Relaxed structures: P63/mmc MoS2(0001) on R-3m RbSmSe2(0001)

7 cells of MoS2(0001) on 4 of RbSmSe2(0001), with [41-50] along [1-210]; the film is strained by +2.1% and +2.1% in the plane and −0.6% along its normal. The learned potential PET-MAD placed the film on the substrate, for up to three pairs of terminations. DFT then relaxed up to 6 Å on each side of the interface, with the rest of the substrate held and the rest of the film rigid, and the same atoms of each slab alone.

The interface (28 Mo, 12 Rb, 56 S, 24 Se and 12 Sm atoms), relaxed in r2SCAN+rVV10:
132
Lattice="-8.578 0 0 4.289 -7.4287 0 0 0 60.48" pbc="T T F"
Rb -2.167 -3.732 6.52
Rb -4.311 -0.018 6.52
Se -4.293 -4.956 8.618
Se 0.001 -4.953 8.601
Se -6.437 -1.242 8.618
Se -2.143 -1.238 8.601
Sm -2.167 -6.205 10.144
Sm 2.164 -6.183 10.115
Sm -4.311 -2.49 10.144
Sm 0.02 -2.468 10.115
Se -2.144 -3.714 11.665
Se 2.144 -3.714 11.665
Se -4.289 0 11.665
Se 0 0 11.665
Rb -4.289 -4.952 14.027
Rb 0 -4.952 14.027
Rb -6.434 -1.238 14.027
Rb -2.145 -1.238 14.027
Se -2.144 -6.191 16.39
Se 2.144 -6.191 16.39
Se -4.289 -2.476 16.39
Se 0 -2.476 16.39
Sm -2.144 -3.714 17.981
Sm 2.144 -3.714 17.981
Sm -4.289 0 17.981
Sm 0 0 17.981
Se -4.289 -4.952 19.573
Se 0 -4.952 19.573
Se -6.434 -1.238 19.573
Se -2.145 -1.238 19.573
Rb -2.144 -6.191 21.936
Rb 2.144 -6.191 21.936
Rb -4.289 -2.476 21.936
Rb 0 -2.476 21.936
Se -4.273 -7.423 24.263
Se -6.418 -3.708 24.265
Se -2.151 -3.721 24.263
Se -4.296 -0.008 24.264
Sm -4.303 -4.962 25.887
Sm 0.018 -4.943 25.853
Sm -6.449 -1.248 25.889
Sm -2.125 -1.229 25.853
Se -2.141 -6.188 27.427
Se 2.143 -6.193 27.411
Se -4.284 -2.474 27.428
Se -0.002 -2.479 27.415
Rb 0.017 -7.419 29.571
Rb -2.132 -3.716 29.574
S -4.259 -7.397 32.528
S -1.206 -6.323 32.537
S 1.871 -5.276 32.524
S -3.659 -4.213 32.547
S -0.571 -3.146 32.541
S -6.093 -2.087 32.529
S -3.024 -1.038 32.542
Mo 0.646 -6.685 34.057
Mo -4.875 -5.635 34.063
Mo -1.809 -4.558 34.067
Mo 1.265 -3.507 34.06
Mo -4.263 -2.442 34.068
Mo -1.185 -1.379 34.066
Mo -6.714 -0.323 34.061
S -4.255 -7.396 35.599
S -1.195 -6.333 35.589
S 1.867 -5.276 35.593
S -3.65 -4.213 35.597
S -0.575 -3.15 35.595
S -6.099 -2.088 35.596
S -3.031 -1.024 35.593
S 0.644 -6.686 38.689
S -4.87 -5.625 38.689
S -1.807 -4.564 38.689
S 1.257 -3.502 38.689
S -4.258 -2.441 38.689
S -1.194 -1.38 38.689
S -6.708 -0.319 38.689
Mo -4.257 -7.394 40.228
Mo -1.193 -6.333 40.228
Mo 1.87 -5.271 40.228
Mo -3.644 -4.21 40.228
Mo -0.581 -3.149 40.228
Mo -6.095 -2.088 40.228
Mo -3.031 -1.026 40.228
S 0.645 -6.687 41.768
S -4.869 -5.626 41.768
S -1.806 -4.565 41.768
S 1.258 -3.504 41.768
S -4.257 -2.442 41.768
S -1.193 -1.381 41.768
S -6.707 -0.32 41.768
S -4.25 -7.406 44.854
S -1.187 -6.344 44.854
S 1.877 -5.283 44.854
S -3.637 -4.222 44.854
S -0.574 -3.161 44.854
S -6.088 -2.099 44.854
S -3.025 -1.038 44.854
Mo 0.651 -6.698 46.392
Mo -4.863 -5.636 46.392
Mo -1.8 -4.575 46.392
Mo 1.264 -3.514 46.392
Mo -4.25 -2.453 46.392
Mo -1.187 -1.391 46.392
Mo -6.701 -0.33 46.392
S -4.25 -7.405 47.931
S -1.186 -6.344 47.931
S 1.878 -5.283 47.931
S -3.637 -4.221 47.931
S -0.573 -3.16 47.931
S -6.088 -2.099 47.931
S -3.024 -1.038 47.931
S 0.648 -6.697 50.971
S -4.867 -5.636 50.971
S -1.803 -4.575 50.971
S 1.26 -3.514 50.971
S -4.254 -2.452 50.971
S -1.19 -1.391 50.971
S -6.705 -0.33 50.971
Mo -4.252 -7.406 52.509
Mo -1.188 -6.345 52.509
Mo 1.875 -5.283 52.509
Mo -3.639 -4.222 52.509
Mo -0.576 -3.161 52.509
Mo -6.09 -2.099 52.509
Mo -3.026 -1.038 52.509
S 0.65 -6.698 54.048
S -4.865 -5.637 54.048
S -1.801 -4.575 54.048
S 1.263 -3.514 54.048
S -4.252 -2.453 54.048
S -1.188 -1.392 54.048
S -6.703 -0.33 54.048

The strained slab of P63/mmc MoS2(0001) alone (28 Mo and 56 S atoms), relaxed in r2SCAN+rVV10:
84
Lattice="-8.578 0 0 4.289 -7.4287 0 0 0 34.56" pbc="T T F"
S -4.252 -7.395 6.529
S -1.188 -6.334 6.529
S 1.875 -5.273 6.529
S -3.639 -4.211 6.529
S -0.576 -3.15 6.529
S -6.09 -2.089 6.529
S -3.027 -1.028 6.529
Mo 0.649 -6.687 8.062
Mo -4.866 -5.626 8.062
Mo -1.802 -4.565 8.062
Mo 1.262 -3.504 8.062
Mo -4.253 -2.442 8.062
Mo -1.189 -1.381 8.062
Mo -6.704 -0.32 8.062
S -4.252 -7.395 9.596
S -1.188 -6.334 9.596
S 1.875 -5.273 9.596
S -3.639 -4.211 9.596
S -0.576 -3.15 9.596
S -6.09 -2.089 9.596
S -3.027 -1.028 9.596
S 0.65 -6.689 12.658
S -4.864 -5.628 12.658
S -1.801 -4.567 12.658
S 1.263 -3.506 12.658
S -4.251 -2.444 12.658
S -1.188 -1.383 12.658
S -6.702 -0.322 12.658
Mo -4.251 -7.397 14.197
Mo -1.187 -6.336 14.197
Mo 1.876 -5.275 14.197
Mo -3.638 -4.213 14.197
Mo -0.574 -3.152 14.197
Mo -6.089 -2.091 14.197
Mo -3.025 -1.03 14.197
S 0.651 -6.691 15.737
S -4.863 -5.629 15.737
S -1.8 -4.568 15.737
S 1.264 -3.507 15.737
S -4.25 -2.446 15.737
S -1.187 -1.384 15.737
S -6.701 -0.323 15.737
S -4.244 -7.409 18.823
S -1.18 -6.348 18.823
S 1.883 -5.286 18.823
S -3.631 -4.225 18.823
S -0.568 -3.164 18.823
S -6.082 -2.103 18.823
S -3.019 -1.041 18.823
Mo 0.657 -6.701 20.361
Mo -4.857 -5.64 20.361
Mo -1.793 -4.578 20.361
Mo 1.27 -3.517 20.361
Mo -4.244 -2.456 20.361
Mo -1.181 -1.395 20.361
Mo -6.695 -0.333 20.361
S -4.243 -7.408 21.9
S -1.18 -6.347 21.9
S 1.884 -5.286 21.9
S -3.631 -4.224 21.9
S -0.567 -3.163 21.9
S -6.082 -2.102 21.9
S -3.018 -1.041 21.9
S 0.654 -6.7 24.939
S -4.861 -5.639 24.939
S -1.797 -4.578 24.939
S 1.266 -3.517 24.939
S -4.248 -2.455 24.939
S -1.184 -1.394 24.939
S -6.699 -0.333 24.939
Mo -4.246 -7.409 26.478
Mo -1.182 -6.348 26.478
Mo 1.881 -5.286 26.478
Mo -3.633 -4.225 26.478
Mo -0.57 -3.164 26.478
Mo -6.084 -2.103 26.478
Mo -3.02 -1.041 26.478
S 0.656 -6.701 28.017
S -4.858 -5.64 28.017
S -1.795 -4.579 28.017
S 1.269 -3.517 28.017
S -4.246 -2.456 28.017
S -1.182 -1.395 28.017
S -6.697 -0.334 28.017
